Relaxed point defects in Be2SnGeP4 (I-4)

Each is one defect in a periodic cell, named by the atoms that it adds and removes. Nearby atoms may have rearranged, and its site needn't be the most stable one. Unless it was free, the lattice is the bulk crystal's, which may come from another functional.

One interstitial P atom (Be12Ge6P25Sn6, charge +2, atomic moments summing to 0.6 μB), loosely relaxed in r2SCAN:
49
Lattice="2.6484 -7.9452 -5.3221 2.6484 7.9452 -5.3221 7.9452 -2.6484 5.3221" pbc="T T T"
P 5.892 -0.628 -9.61
Be 5.247 2.746 -7.864
Be 5.353 -2.714 -7.835
Ge 8.109 0.025 -7.79
P 3.873 -3.789 -6.63
P 6.741 -1.487 -6.611
P 3.912 1.587 -6.618
Sn 5.304 -5.312 -5.315
Be 7.945 -2.656 -5.265
Be 2.646 -2.614 -5.309
Sn 5.331 0.046 -5.276
Sn 10.63 -0.015 -5.253
Be 2.657 2.723 -5.306
P 3.801 -1.389 -3.951
P 6.793 -3.897 -3.893
P 9.05 -1.37 -3.896
P 6.829 1.463 -3.906
P 3.775 3.926 -3.9
P 3.858 -6.623 -3.63
P 11.937 -3.979 -3.624
Be 2.735 0.108 -2.787
Be 7.974 -5.249 -2.641
Ge 5.296 -2.611 -2.632
Be 7.936 0.058 -2.649
Ge 5.312 2.701 -2.641
Ge 10.502 -2.513 -2.5
P 1.396 -1.221 -1.697
P 6.552 -1.082 -1.383
P 4.059 1.152 -1.398
P 9.366 1.176 -1.378
P 6.539 4.268 -1.391
P 6.657 -6.36 -1.277
P 4.062 -4.123 -1.338
P 9.321 -4.126 -1.321
Sn 7.931 2.717 -0.076
Be 5.302 -5.27 0.002
Sn 2.635 -2.592 0.037
Sn 7.918 -2.592 0.024
Be 5.321 0.06 -0.028
P 6.431 1.348 1.349
P 9.513 -6.543 1.389
P 6.392 -4.015 1.362
P 4.174 -1.153 1.36
P 9.466 -1.171 1.352
Ge 7.896 -5.327 2.541
Be 5.233 -2.618 2.569
Ge 7.964 0.113 2.577
P 6.592 -1.383 3.734
Be 7.959 -2.607 4.504

One interstitial Ge atom (Be12Ge7P24Sn6, charge +4), loosely relaxed in r2SCAN:
49
Lattice="2.6484 -7.9452 -5.3221 2.6484 7.9452 -5.3221 7.9452 -2.6484 5.3221" pbc="T T T"
Be 5.342 -2.635 -7.951
Ge 7.929 0.011 -7.976
Be 5.293 2.641 -7.98
P 3.98 -3.795 -6.68
P 6.708 -1.499 -6.683
P 3.915 1.558 -6.667
Be 2.665 -7.905 -5.309
Sn 5.316 -5.355 -5.299
Be 7.94 -2.602 -5.315
Sn 5.318 0.016 -5.315
Sn 10.562 0.02 -5.304
Be 7.939 2.612 -5.348
Be 2.748 2.724 -5.319
P 6.809 -3.872 -3.972
P 3.743 -1.42 -4.013
P 3.774 -6.697 -3.921
P 9.089 -1.408 -3.908
P 6.824 1.411 -3.914
P 3.8 3.924 -3.896
P 12.213 -3.806 -3.839
Ge 5.144 -2.786 -2.806
Be 7.844 -5.219 -2.653
Be 7.952 -0.021 -2.722
Ge 5.319 2.666 -2.66
Ge 10.633 -2.591 -2.627
Be 2.776 -0.164 -2.574
P 9.425 -4.257 -1.475
P 6.555 -6.424 -1.406
P 4.016 -4.191 -1.364
P 6.5 -1.293 -1.432
P 1.243 -1.093 -1.376
P 4.078 1.118 -1.409
P 6.505 4.24 -1.397
P 9.298 -9.488 -1.33
P 9.406 1.272 -1.326
Sn 7.884 -2.948 -0.08
Ge 7.87 0.026 -0.109
Be 10.607 -5.366 -0.042
Sn 2.658 -2.632 0.009
Be 5.221 -0.094 -0.036
Sn 8.018 2.955 0.033
P 9.292 -1.204 1.269
P 9.484 -6.554 1.372
P 6.343 -4.103 1.425
P 4.164 -1.234 1.41
P 6.53 1.26 1.378
Ge 8.036 -5.202 2.547
Be 5.287 -2.619 2.661
Ge 7.933 -0.004 2.858

One interstitial Ge atom (Be12Ge7P24Sn6, charge +2), loosely relaxed in r2SCAN:
49
Lattice="2.6484 -7.9452 -5.3221 2.6484 7.9452 -5.3221 7.9452 -2.6484 5.3221" pbc="T T T"
Be 5.348 -2.597 -7.992
Be 5.271 2.655 -7.99
Ge 7.873 0.082 -7.911
P 6.695 -1.486 -6.674
P 3.896 1.528 -6.7
P 4.031 -3.663 -6.609
Sn 5.221 5.233 -5.383
Be 2.683 -2.641 -5.288
Be 7.927 -2.622 -5.302
Sn 5.276 0.018 -5.301
Sn 10.555 0.049 -5.278
Be 7.904 2.641 -5.335
Sn 5.331 -5.278 -5.247
P 3.744 -6.677 -3.935
P 12.132 -3.878 -3.947
P 6.834 -3.849 -3.891
P 3.761 -1.376 -3.914
P 9.067 -1.407 -3.925
P 6.805 1.409 -3.923
P 3.741 3.886 -3.928
Ge 5.255 -2.646 -2.656
Ge 10.629 -2.629 -2.682
Be 2.627 0.002 -2.665
Be 7.944 0.013 -2.669
Ge 5.272 2.643 -2.676
Be 7.927 -5.264 -2.64
Ge 10.589 2.645 -2.649
Be 7.819 5.155 -2.586
P 6.546 -6.383 -1.369
P 4.031 -4.184 -1.391
P 9.455 -4.248 -1.449
P 6.548 -1.151 -1.398
P 1.238 -1.116 -1.402
P 9.337 1.121 -1.391
P 3.986 1.159 -1.407
P 9.376 -9.391 -1.309
P 6.473 4.124 -1.319
Sn 8.076 -2.753 -0.117
Be 5.199 0.056 -0.092
Be 0.03 -0.021 0
Be 10.588 0.003 -0.022
Sn 7.981 2.652 -0.009
P 9.466 -6.521 1.396
P 6.431 -4.078 1.357
Ge 6.4 -1.291 1.413
P 3.988 -1.245 1.393
P 9.47 -1.219 1.39
P 6.444 1.307 1.439
Ge 8.104 0.146 2.798

One interstitial Ge atom (Be12Ge7P24Sn6, charge +1, atomic moments summing to 0.4 μB), loosely relaxed in r2SCAN:
49
Lattice="2.6484 -7.9452 -5.3221 2.6484 7.9452 -5.3221 7.9452 -2.6484 5.3221" pbc="T T T"
Be 5.356 -2.592 -7.991
Be 5.274 2.654 -7.99
Ge 7.863 0.092 -7.921
P 6.694 -1.49 -6.669
P 3.899 1.538 -6.694
P 4.039 -3.646 -6.614
Sn 5.223 5.245 -5.379
Sn 5.329 -5.268 -5.256
Be 2.69 -2.645 -5.292
Be 7.927 -2.617 -5.296
Sn 5.281 0.018 -5.294
Sn 10.563 0.034 -5.295
Be 7.916 2.647 -5.331
P 3.724 -6.664 -3.948
P 6.849 -3.854 -3.888
P 12.167 -3.861 -3.941
P 3.756 -1.378 -3.912
P 9.065 -1.402 -3.917
P 6.814 1.418 -3.919
P 3.733 3.891 -3.928
Ge 5.262 -2.647 -2.657
Ge 10.635 -2.632 -2.677
Be 2.621 -0.002 -2.667
Be 7.942 0.018 -2.662
Ge 5.268 2.647 -2.668
Ge 10.589 2.625 -2.667
Be 7.937 -5.274 -2.643
Be 7.819 5.136 -2.582
P 9.46 -4.261 -1.451
P 6.551 -6.372 -1.368
P 4.035 -4.193 -1.389
P 1.228 -1.113 -1.413
P 6.535 -1.133 -1.399
P 3.978 1.149 -1.411
P 9.332 1.116 -1.378
P 9.357 -9.431 -1.328
P 6.474 4.13 -1.311
Sn 8.079 -2.741 -0.111
Be 5.196 0.074 -0.096
Be 0.034 -0.012 -0.014
Be 10.585 0.005 -0.016
Sn 7.983 2.662 0.021
P 9.484 -6.539 1.386
P 6.431 -4.08 1.364
Ge 6.343 -1.302 1.411
P 3.998 -1.241 1.406
P 9.485 -1.221 1.393
P 6.42 1.289 1.422
Ge 8.096 0.137 2.794

One interstitial Sn atom (Be12Ge6P24Sn7, charge +4), loosely relaxed in r2SCAN:
49
Lattice="2.6484 -7.9452 -5.3221 2.6484 7.9452 -5.3221 7.9452 -2.6484 5.3221" pbc="T T T"
Be 5.409 -2.556 -8.013
Be 5.247 2.671 -8.009
Ge 7.876 0.096 -7.895
P 6.724 -1.47 -6.687
P 3.899 1.54 -6.718
P 4.179 -3.522 -6.528
Sn 5.113 5.133 -5.481
Be 7.841 2.617 -5.404
Be 2.705 -2.597 -5.26
Be 7.928 -2.62 -5.319
Sn 5.274 0.017 -5.331
Be 2.709 7.894 -5.282
Sn 5.371 -5.261 -5.211
Sn 10.543 0.098 -5.234
P 9.073 -1.421 -3.95
P 3.753 -6.655 -3.917
P 12.118 -3.898 -3.945
P 6.885 -3.85 -3.87
P 3.785 -1.353 -3.895
P 6.799 1.405 -3.939
P 3.712 3.84 -3.917
Be 7.264 4.757 -3.079
Ge 5.281 -2.649 -2.68
Ge 10.638 -2.611 -2.695
Be 2.63 -0.005 -2.657
Be 7.951 0.012 -2.711
Ge 5.224 2.564 -2.671
Be 7.958 -5.253 -2.602
Ge 10.562 2.669 -2.639
P 6.571 -6.368 -1.376
P 4.028 -4.189 -1.446
P 9.475 -4.204 -1.413
P 1.207 -1.104 -1.409
P 6.545 -1.137 -1.414
P 3.973 1.119 -1.361
P 9.334 1.104 -1.424
P 6.416 4.066 -1.332
P 9.7 -9.108 -1.118
Sn 8.069 -2.645 -0.155
Be 5.159 -0.109 -0.146
Sn 7.992 2.63 -0.053
Be 10.579 -0.016 -0.05
P 6.406 -4.06 1.291
P 3.904 -1.282 1.318
P 9.456 -6.46 1.41
P 9.484 -1.184 1.44
P 6.559 1.27 1.549
Sn 6.35 -1.399 1.86
Ge 8.315 0.34 2.854

One interstitial Sn atom (Be12Ge6P24Sn7, charge +2), loosely relaxed in r2SCAN:
49
Lattice="2.6484 -7.9452 -5.3221 2.6484 7.9452 -5.3221 7.9452 -2.6484 5.3221" pbc="T T T"
Be 5.369 -2.589 -7.996
Be 5.266 2.66 -7.981
Ge 7.862 0.088 -7.91
P 6.696 -1.48 -6.668
P 3.888 1.525 -6.697
P 4.092 -3.615 -6.559
Sn 5.19 5.243 -5.379
Be 2.7 -2.642 -5.267
Be 7.919 -2.618 -5.293
Sn 5.27 0.014 -5.299
Sn 10.548 0.061 -5.258
Be 7.894 2.628 -5.349
Sn 5.346 -5.282 -5.232
P 12.167 -3.873 -3.961
P 3.744 -6.658 -3.922
P 6.837 -3.845 -3.879
P 3.746 -1.361 -3.902
P 9.067 -1.412 -3.919
P 6.798 1.406 -3.925
P 3.725 3.874 -3.935
Ge 5.239 -2.649 -2.664
Ge 10.656 -2.634 -2.707
Be 2.593 0.006 -2.673
Be 7.94 0.012 -2.671
Ge 5.257 2.637 -2.682
Ge 10.588 2.638 -2.653
Be 7.926 -5.261 -2.644
Be 7.777 5.125 -2.559
P 9.529 -4.318 -1.512
P 6.547 -6.385 -1.374
P 4.019 -4.174 -1.383
P 6.544 -1.159 -1.42
P 1.219 -1.112 -1.409
P 9.328 1.121 -1.393
P 3.951 1.163 -1.432
P 6.441 4.108 -1.306
P 9.377 -9.386 -1.245
Sn 8.142 -2.846 -0.217
Be 5.149 0.075 -0.122
Be 0.053 -0.003 0.012
Be 10.567 -0.006 -0.022
Sn 7.989 2.673 -0.01
P 6.429 -4.116 1.341
P 9.471 -6.519 1.404
Sn 6.493 -1.313 1.4
P 3.94 -1.234 1.382
P 9.439 -1.224 1.385
P 6.454 1.356 1.436
Ge 8.139 0.211 2.88

One interstitial Sn atom (Be12Ge6P24Sn7, charge +3, atomic moments summing to 0.6 μB), loosely relaxed in r2SCAN:
49
Lattice="2.6484 -7.9452 -5.3221 2.6484 7.9452 -5.3221 7.9452 -2.6484 5.3221" pbc="T T T"
Be 5.399 -2.55 -8.018
Ge 7.908 0.067 -7.908
P 6.718 -1.472 -6.69
P 3.893 1.54 -6.719
P 4.154 -3.524 -6.551
Sn 5.121 5.173 -5.456
Be 7.84 2.597 -5.408
Be 2.73 -7.965 -5.27
Be 2.697 -2.599 -5.265
Be 7.919 -2.621 -5.325
Sn 5.263 0.01 -5.332
Sn 5.364 -5.264 -5.233
Sn 10.535 0.108 -5.23
P 12.127 -3.876 -3.964
P 9.07 -1.423 -3.953
P 3.785 -6.668 -3.908
P 6.86 -3.837 -3.875
P 3.767 -1.351 -3.893
P 6.786 1.392 -3.944
P 3.706 3.846 -3.925
Be 7.273 4.73 -3.096
Be 2.616 -5.284 -2.681
Ge 5.274 -2.626 -2.662
Ge 10.637 -2.618 -2.697
Be 7.94 0 -2.707
Ge 5.207 2.552 -2.673
Be 7.965 -5.242 -2.629
Be 2.627 0.007 -2.642
Ge 10.57 2.653 -2.637
P 6.572 -6.374 -1.393
P 4.019 -4.174 -1.429
P 9.469 -4.21 -1.424
P 1.198 -1.094 -1.411
P 6.552 -1.124 -1.406
P 9.321 1.109 -1.416
P 6.405 4.065 -1.352
P 3.993 1.096 -1.338
P 9.703 -9.067 -1.071
Sn 8.064 -2.661 -0.167
Be 5.282 -0.021 -0.033
Be 10.566 -0.011 -0.047
Sn 7.979 2.657 -0.045
P 6.421 -4.131 1.273
P 3.943 -1.29 1.319
P 9.463 -6.477 1.417
P 9.466 -1.189 1.437
P 6.486 1.304 1.464
Sn 6.419 -1.511 1.914
Ge 8.252 0.368 2.813

One interstitial Sn atom (Be12Ge6P24Sn7, charge +1, atomic moments summing to 0.4 μB), loosely relaxed in r2SCAN:
49
Lattice="2.6484 -7.9452 -5.3221 2.6484 7.9452 -5.3221 7.9452 -2.6484 5.3221" pbc="T T T"
Be 5.375 -2.584 -7.993
Be 5.269 2.657 -7.985
Ge 7.865 0.088 -7.916
P 6.697 -1.484 -6.661
P 3.892 1.535 -6.696
P 4.112 -3.581 -6.545
Sn 5.198 5.255 -5.374
Be 2.709 -2.642 -5.258
Be 7.921 -2.619 -5.288
Sn 5.27 0.018 -5.293
Sn 10.552 0.042 -5.275
Be 7.898 2.64 -5.345
Sn 5.351 -5.276 -5.235
P 12.184 -3.876 -3.957
P 3.73 -6.661 -3.93
P 6.85 -3.842 -3.866
P 3.74 -1.356 -3.896
P 9.061 -1.41 -3.91
P 6.805 1.417 -3.924
P 3.715 3.882 -3.936
Ge 5.241 -2.642 -2.658
Ge 10.664 -2.641 -2.701
Be 2.589 0.007 -2.674
Be 7.932 0.016 -2.669
Ge 5.249 2.641 -2.676
Ge 10.582 2.632 -2.659
Be 7.927 -5.264 -2.641
Be 7.776 5.125 -2.564
P 9.556 -4.355 -1.522
P 6.549 -6.374 -1.368
P 4.015 -4.182 -1.382
P 1.213 -1.105 -1.417
P 6.509 -1.111 -1.426
P 9.322 1.11 -1.387
P 3.949 1.151 -1.43
P 9.346 -9.443 -1.255
P 6.446 4.115 -1.306
Sn 8.141 -2.84 -0.266
Be 5.145 0.09 -0.11
Be 0.047 -0.006 0.005
Be 10.564 -0.008 -0.019
Sn 7.98 2.663 0.01
P 6.429 -4.11 1.345
P 9.477 -6.53 1.397
Sn 6.516 -1.323 1.39
P 3.966 -1.236 1.397
P 9.453 -1.236 1.38
P 6.396 1.344 1.412
Ge 8.146 0.222 2.89

P in place of one Be atom (Be11Ge6P25Sn6, charge +3), loosely relaxed in r2SCAN:
48
Lattice="2.6484 -7.9452 -5.3221 2.6484 7.9452 -5.3221 7.9452 -2.6484 5.3221" pbc="T T T"
Be 5.371 -2.667 -7.988
Be 5.227 2.672 -7.985
Ge 7.978 -0.064 -7.941
P 3.896 -3.725 -6.716
P 6.675 -1.526 -6.686
P 3.902 1.528 -6.705
Sn 5.357 -5.226 -5.384
Be 7.93 -2.668 -5.335
Sn 5.275 0.002 -5.297
Sn 10.531 0.045 -5.256
Be 7.925 2.624 -5.349
Sn 5.359 5.229 -5.255
P 3.822 -6.658 -3.93
P 6.818 -3.888 -3.915
P 12.075 -3.922 -3.922
P 3.744 -1.406 -3.916
P 9.031 -1.418 -3.945
P 6.817 1.399 -3.941
P 3.766 3.867 -3.939
Be 7.953 -5.295 -2.671
Ge 5.288 -2.634 -2.663
Be 7.917 -0.012 -2.676
Be 2.676 0.064 -2.671
Ge 5.303 2.634 -2.674
Ge 10.515 2.619 -2.697
Be 7.926 5.214 -2.677
Ge 10.541 -2.584 -2.627
P 9.316 -9.424 -1.399
P 6.544 -6.415 -1.408
P 4.051 -4.19 -1.418
P 9.34 -4.168 -1.393
P 1.288 -1.159 -1.394
P 6.54 -1.128 -1.384
P 4.065 1.124 -1.377
P 9.338 1.096 -1.395
P 6.525 4.165 -1.383
Sn 7.899 2.596 -0.061
Be 10.585 -5.267 -0.015
Sn 7.946 -2.635 -0.008
Be 5.313 -0.004 -0.011
Be 10.598 -0.002 -0.022
P 9.467 -6.504 1.382
P 6.407 -4.055 1.354
P 4.211 -1.245 1.403
P 9.483 -1.242 1.375
P 6.416 1.236 1.404
Ge 8.018 0.046 2.62
P 7.946 -2.647 5.317

P in place of one Be atom (Be11Ge6P25Sn6, charge +1), loosely relaxed in r2SCAN:
48
Lattice="2.6484 -7.9452 -5.3221 2.6484 7.9452 -5.3221 7.9452 -2.6484 5.3221" pbc="T T T"
Be 5.294 -2.667 -7.96
P 3.894 -3.795 -6.667
P 6.727 -1.568 -6.698
P 3.925 1.538 -6.713
Be 7.919 2.597 -5.359
Sn 5.303 -5.326 -5.292
Be 7.951 -2.679 -5.316
Be 13.227 -2.658 -5.302
Be 2.662 -2.633 -5.333
Sn 5.374 -0.011 -5.329
Sn 5.227 5.318 -5.326
P 3.768 -1.382 -3.966
P 3.926 -6.883 -3.855
P 6.835 -3.915 -3.923
P 12.118 -3.917 -3.925
P 9.066 -1.406 -3.946
P 6.823 1.414 -3.927
P 3.757 3.889 -3.924
P 2.642 -5.312 -2.827
Ge 5.453 -8.086 -2.65
Ge 10.583 -2.66 -2.708
Ge 5.303 -2.632 -2.723
Be 2.64 0.015 -2.678
Be 7.957 0.002 -2.679
Be 7.956 -5.319 -2.647
Ge 5.29 2.65 -2.648
Be 7.939 5.292 -2.632
P 6.568 -6.446 -1.368
P 4.013 -4.185 -1.403
P 9.35 -4.163 -1.363
P 1.216 -1.069 -1.385
P 6.547 -1.126 -1.416
P 4.038 1.107 -1.374
P 9.327 1.158 -1.402
P 6.544 4.162 -1.367
P 9.357 -9.464 -1.343
Sn 7.973 -7.921 0.047
Sn 7.924 -2.634 0.001
Be 5.312 -0.025 -0.023
Be 10.592 0.069 -0.032
Sn 7.923 2.629 0.019
P 6.282 -3.953 1.321
P 4.271 -1.353 1.335
P 9.478 -1.232 1.356
P 6.41 1.217 1.401
P 9.342 -6.328 1.457
Ge 7.784 -5.148 2.646
Ge 7.952 -0.009 2.67

P in place of one Be atom (Be11Ge6P25Sn6, charge +2, atomic moments summing to 0.4 μB), loosely relaxed in r2SCAN:
48
Lattice="2.6484 -7.9452 -5.3221 2.6484 7.9452 -5.3221 7.9452 -2.6484 5.3221" pbc="T T T"
Be 5.371 -2.662 -8.004
Ge 7.966 -0.054 -7.972
Be 5.222 2.67 -7.992
P 3.906 -3.716 -6.719
P 6.676 -1.529 -6.701
P 3.9 1.528 -6.708
Sn 5.369 -5.223 -5.377
Be 7.939 -2.653 -5.346
Sn 5.286 0.004 -5.298
Sn 10.515 0.081 -5.281
Be 7.927 2.631 -5.346
Sn 5.372 5.216 -5.271
P 9.033 -1.405 -3.955
P 3.812 -6.628 -3.944
P 6.838 -3.866 -3.923
P 12.076 -3.93 -3.942
P 3.743 -1.404 -3.917
P 6.829 1.401 -3.94
P 3.765 3.865 -3.946
Be 7.946 -5.289 -2.675
Ge 5.289 -2.64 -2.657
Be 7.921 -0.014 -2.675
Be 2.679 0.057 -2.669
Ge 5.297 2.627 -2.675
Ge 10.527 2.635 -2.665
Be 7.935 5.218 -2.66
Ge 10.547 -2.588 -2.645
P 9.286 -9.408 -1.367
P 6.512 -6.379 -1.432
P 4.059 -4.225 -1.43
P 9.341 -4.176 -1.398
P 1.329 -1.171 -1.368
P 6.541 -1.122 -1.381
P 4.064 1.114 -1.368
P 9.331 1.09 -1.388
P 6.525 4.161 -1.387
Be 10.586 -5.27 -0.013
Sn 7.939 -2.642 -0.004
P 0.01 -0.01 -0.018
Be 5.306 -0.02 -0.002
Be 10.594 -0.008 -0.02
Sn 7.883 2.586 -0.046
P 9.465 -6.495 1.392
P 6.403 -4.057 1.372
P 4.224 -1.263 1.415
P 9.484 -1.248 1.381
P 6.396 1.211 1.425
Ge 8.007 0.034 2.647

Be in place of one P atom (Be13Ge6P23Sn6, charge +1), loosely relaxed in r2SCAN:
48
Lattice="2.6484 -7.9452 -5.3221 2.6484 7.9452 -5.3221 7.9452 -2.6484 5.3221" pbc="T T T"
Be 5.391 -2.664 -7.921
Ge 7.866 -0.063 -7.901
P 4.054 1.482 -6.766
P 3.917 -3.775 -6.717
P 6.768 -1.641 -6.574
Sn 5.379 -0.049 -5.277
Sn 10.551 -0.012 -5.332
Be 2.739 2.69 -5.336
Sn 4.973 -5.478 -5.19
Be 7.943 -2.79 -5.238
P 3.767 -1.396 -3.957
P 6.698 -4.021 -3.935
P 12.339 -3.721 -3.883
P 9.069 -1.434 -3.918
P 6.82 1.427 -3.893
P 3.826 3.912 -3.919
Be 3.57 -7.159 -3.782
Be 7.917 -5.312 -2.668
Ge 5.303 -2.634 -2.687
Ge 10.626 -2.612 -2.67
Be 2.69 0.038 -2.7
Be 7.956 0.008 -2.657
Ge 5.285 2.649 -2.592
Be 2.491 -4.97 -2.517
P 1.297 -1.128 -1.453
P 6.525 -6.447 -1.381
P 4.059 -4.125 -1.374
P 9.35 -4.145 -1.425
P 6.539 -1.102 -1.399
P 9.421 1.134 -1.403
P 6.595 4.183 -1.359
P 3.973 1.157 -1.326
Be 10.607 -5.268 -0.071
Be 5.295 -5.306 -0.009
Sn 2.674 -2.596 0.034
Sn 7.962 -2.608 -0.025
Be 5.291 0.044 -0.032
Sn 8.056 2.684 -0.027
P 9.452 -6.497 1.305
P 6.416 -4.016 1.342
P 9.51 -1.218 1.347
P 6.473 1.312 1.347
P 4.174 -1.185 1.399
Ge 7.933 -5.268 2.603
Be 5.261 -2.642 2.6
Ge 7.984 0.063 2.595
P 6.638 -1.441 3.818
Be 7.729 -2.789 4.947

Be in place of one P atom (Be13Ge6P23Sn6, charge +3), loosely relaxed in r2SCAN:
48
Lattice="2.6484 -7.9452 -5.3221 2.6484 7.9452 -5.3221 7.9452 -2.6484 5.3221" pbc="T T T"
Be 5.328 -2.672 -7.981
Be 5.437 -0.092 -7.893
P 4.08 1.386 -6.895
P 6.751 -1.376 -6.808
P 3.943 -3.836 -6.64
Be 7.981 -2.674 -5.35
Be 2.694 -2.631 -5.383
Be 2.691 2.703 -5.313
Sn 5.314 -5.408 -5.194
Sn 5.359 0.004 -5.161
P 12.102 -3.849 -3.978
P 9.036 -1.347 -3.997
P 3.814 3.932 -3.955
P 6.822 -3.87 -3.937
P 3.767 -1.418 -3.939
P 6.856 1.486 -3.904
Ge 5.377 -7.688 -2.893
Be 7.996 -5.243 -2.683
Ge 5.325 -2.608 -2.666
Ge 10.489 -2.641 -2.744
Be 2.69 0.032 -2.691
Be 7.959 0.028 -2.685
Ge 5.286 2.69 -2.636
Be 2.497 -4.958 -2.532
P 9.342 -9.392 -1.466
P 6.582 -6.341 -1.425
P 9.372 -4.153 -1.399
P 4.073 -4.128 -1.396
P 1.289 -1.118 -1.445
P 6.595 -1.106 -1.41
P 4.069 1.115 -1.369
P 9.43 1.113 -1.441
P 6.589 4.201 -1.4
Be 10.378 5.111 -0.306
Sn 7.932 -7.919 -0.062
Sn 7.94 2.563 -0.096
Be 5.316 -5.257 -0.034
Sn 2.678 -2.591 -0.003
Sn 7.978 -2.617 -0.017
Be 5.367 0.01 -0.048
P 9.448 -6.483 1.298
P 6.418 -3.993 1.344
P 4.209 -1.188 1.34
P 9.532 -1.234 1.347
P 6.467 1.264 1.384
Ge 7.933 -5.248 2.599
Be 5.3 -2.612 2.628
Ge 8.02 0.03 2.611

Be in place of one P atom (Be13Ge6P23Sn6, charge -1), loosely relaxed in r2SCAN:
48
Lattice="2.6484 -7.9452 -5.3221 2.6484 7.9452 -5.3221 7.9452 -2.6484 5.3221" pbc="T T T"
Be 5.333 -2.628 -7.981
Be 5.111 2.667 -7.96
P 3.949 -3.78 -6.719
P 6.747 -1.546 -6.683
P 3.877 1.505 -6.663
Be 2.679 -2.669 -5.352
Be 13.084 -2.577 -5.351
Sn 5.222 -5.404 -5.251
Be 7.949 -2.677 -5.318
Sn 5.331 -0.028 -5.328
Sn 10.589 0.012 -5.298
P 6.829 -3.918 -3.961
P 6.832 1.41 -3.952
Be 3.857 -6.754 -3.885
P 12.153 -3.835 -3.932
P 3.778 -1.412 -3.947
P 9.071 -1.411 -3.928
P 3.794 3.899 -3.946
Ge 5.259 -7.908 -2.697
Be 7.937 -5.314 -2.674
Ge 5.31 -2.682 -2.7
Ge 10.591 -2.648 -2.653
Be 2.672 0.014 -2.664
Be 7.948 0.002 -2.673
Ge 5.312 2.649 -2.658
P 9.286 -9.443 -1.426
P 6.575 -6.445 -1.382
P 4.029 -4.228 -1.449
P 9.348 -4.189 -1.391
P 6.545 -1.144 -1.4
P 4.065 1.149 -1.401
P 9.347 1.156 -1.372
P 6.57 4.177 -1.388
P 1.253 -1.05 -1.339
Be 5.313 -5.318 -0.044
Sn 2.66 -2.641 -0.02
Sn 7.957 -2.646 -0.009
Be 5.291 -0.018 -0.036
Be 10.583 0.011 0.012
Sn 7.952 2.672 0.035
P 9.468 -6.521 1.396
P 6.412 -4.043 1.36
P 4.175 -1.251 1.368
P 9.464 -1.238 1.39
P 6.413 1.23 1.37
Be 5.285 -2.644 2.614
Ge 7.939 -5.246 2.677
Ge 7.95 0.026 2.665

Be in place of one P atom (Be13Ge6P23Sn6, charge -3), loosely relaxed in r2SCAN:
48
Lattice="2.6484 -7.9452 -5.3221 2.6484 7.9452 -5.3221 7.9452 -2.6484 5.3221" pbc="T T T"
Be 5.334 -2.604 -7.977
Be 5.275 2.623 -7.983
P 3.93 -3.769 -6.727
P 6.749 -1.531 -6.667
P 3.896 1.579 -6.661
Be 7.94 -2.67 -5.3
Sn 5.313 -0.002 -5.346
Sn 5.036 -5.467 -5.156
P 6.788 -3.931 -3.972
P 12.246 -3.749 -3.95
P 3.765 -1.399 -3.952
P 6.821 1.422 -3.952
Be 3.653 -6.829 -3.867
P 9.083 -1.388 -3.937
P 3.794 3.939 -3.947
Ge 5.181 -7.873 -2.769
Be 7.909 -5.303 -2.677
Ge 5.298 -2.682 -2.69
Ge 10.643 -2.6 -2.659
Be 2.655 0.018 -2.661
Be 7.947 0.017 -2.663
Ge 5.289 2.658 -2.638
P 6.544 -6.44 -1.405
P 4.008 -4.164 -1.394
P 9.36 -4.155 -1.413
P 1.23 -1.071 -1.378
P 6.532 -1.123 -1.406
P 4.001 1.183 -1.367
P 9.328 1.168 -1.369
P 6.572 4.177 -1.365
Be 5.304 -5.299 -0.052
Sn 7.961 -7.919 -0.024
Be 10.603 -5.31 -0.034
Sn 2.681 -2.562 0.002
Sn 7.943 -2.639 -0.015
Be 5.254 -0.014 -0.035
Be 10.572 0.034 0.011
Sn 7.97 2.7 0.105
P 9.499 -6.578 1.384
P 6.413 -4.067 1.354
P 4.189 -1.235 1.428
P 9.45 -1.216 1.388
P 6.374 1.226 1.365
Ge 7.976 -5.294 2.628
Be 5.292 -2.661 2.624
Ge 7.912 0.027 2.67
P 6.658 -1.541 3.9
Be 7.915 -2.607 5.205

Be in place of one P atom (Be13Ge6P23Sn6, charge +2, atomic moments summing to 0.6 μB), loosely relaxed in r2SCAN:
48
Lattice="2.6484 -7.9452 -5.3221 2.6484 7.9452 -5.3221 7.9452 -2.6484 5.3221" pbc="T T T"
Be 5.34 -2.662 -7.97
Be 5.588 -0.094 -7.898
P 4.11 1.372 -6.879
P 3.944 -3.778 -6.7
P 6.747 -1.495 -6.7
Be 7.98 -2.709 -5.31
Be 2.734 2.684 -5.334
Sn 5.199 -5.404 -5.204
Sn 5.375 -0.038 -5.153
P 6.801 -3.904 -3.953
P 12.14 -3.811 -3.978
P 9.047 -1.356 -3.984
P 3.828 3.933 -3.956
P 3.754 -1.418 -3.934
P 6.855 1.479 -3.912
Ge 5.255 -7.748 -2.836
Be 7.965 -5.26 -2.693
Ge 5.331 -2.62 -2.681
Ge 10.52 -2.634 -2.739
Be 2.696 0.049 -2.69
Be 7.96 0.03 -2.681
Be 2.516 -4.981 -2.553
Ge 5.299 2.69 -2.628
P 9.344 -9.379 -1.475
P 6.553 -6.372 -1.438
P 4.073 -4.128 -1.396
P 9.351 -4.145 -1.417
P 1.294 -1.108 -1.448
P 6.566 -1.09 -1.41
P 9.447 1.112 -1.441
P 4.045 1.164 -1.372
P 6.61 4.199 -1.387
Be 10.401 5.152 -0.304
Sn 7.924 -7.915 -0.065
Be 10.63 -5.266 -0.083
Sn 7.981 2.576 -0.082
Be 5.32 -5.27 -0.04
Sn 2.682 -2.585 -0.003
Sn 7.966 -2.602 -0.029
Be 5.321 0.036 -0.05
P 9.459 -6.485 1.289
P 6.418 -3.993 1.34
P 9.529 -1.222 1.337
P 4.175 -1.164 1.363
P 6.463 1.275 1.364
Ge 7.946 -5.245 2.594
Be 5.295 -2.603 2.618
Ge 8.017 0.056 2.604
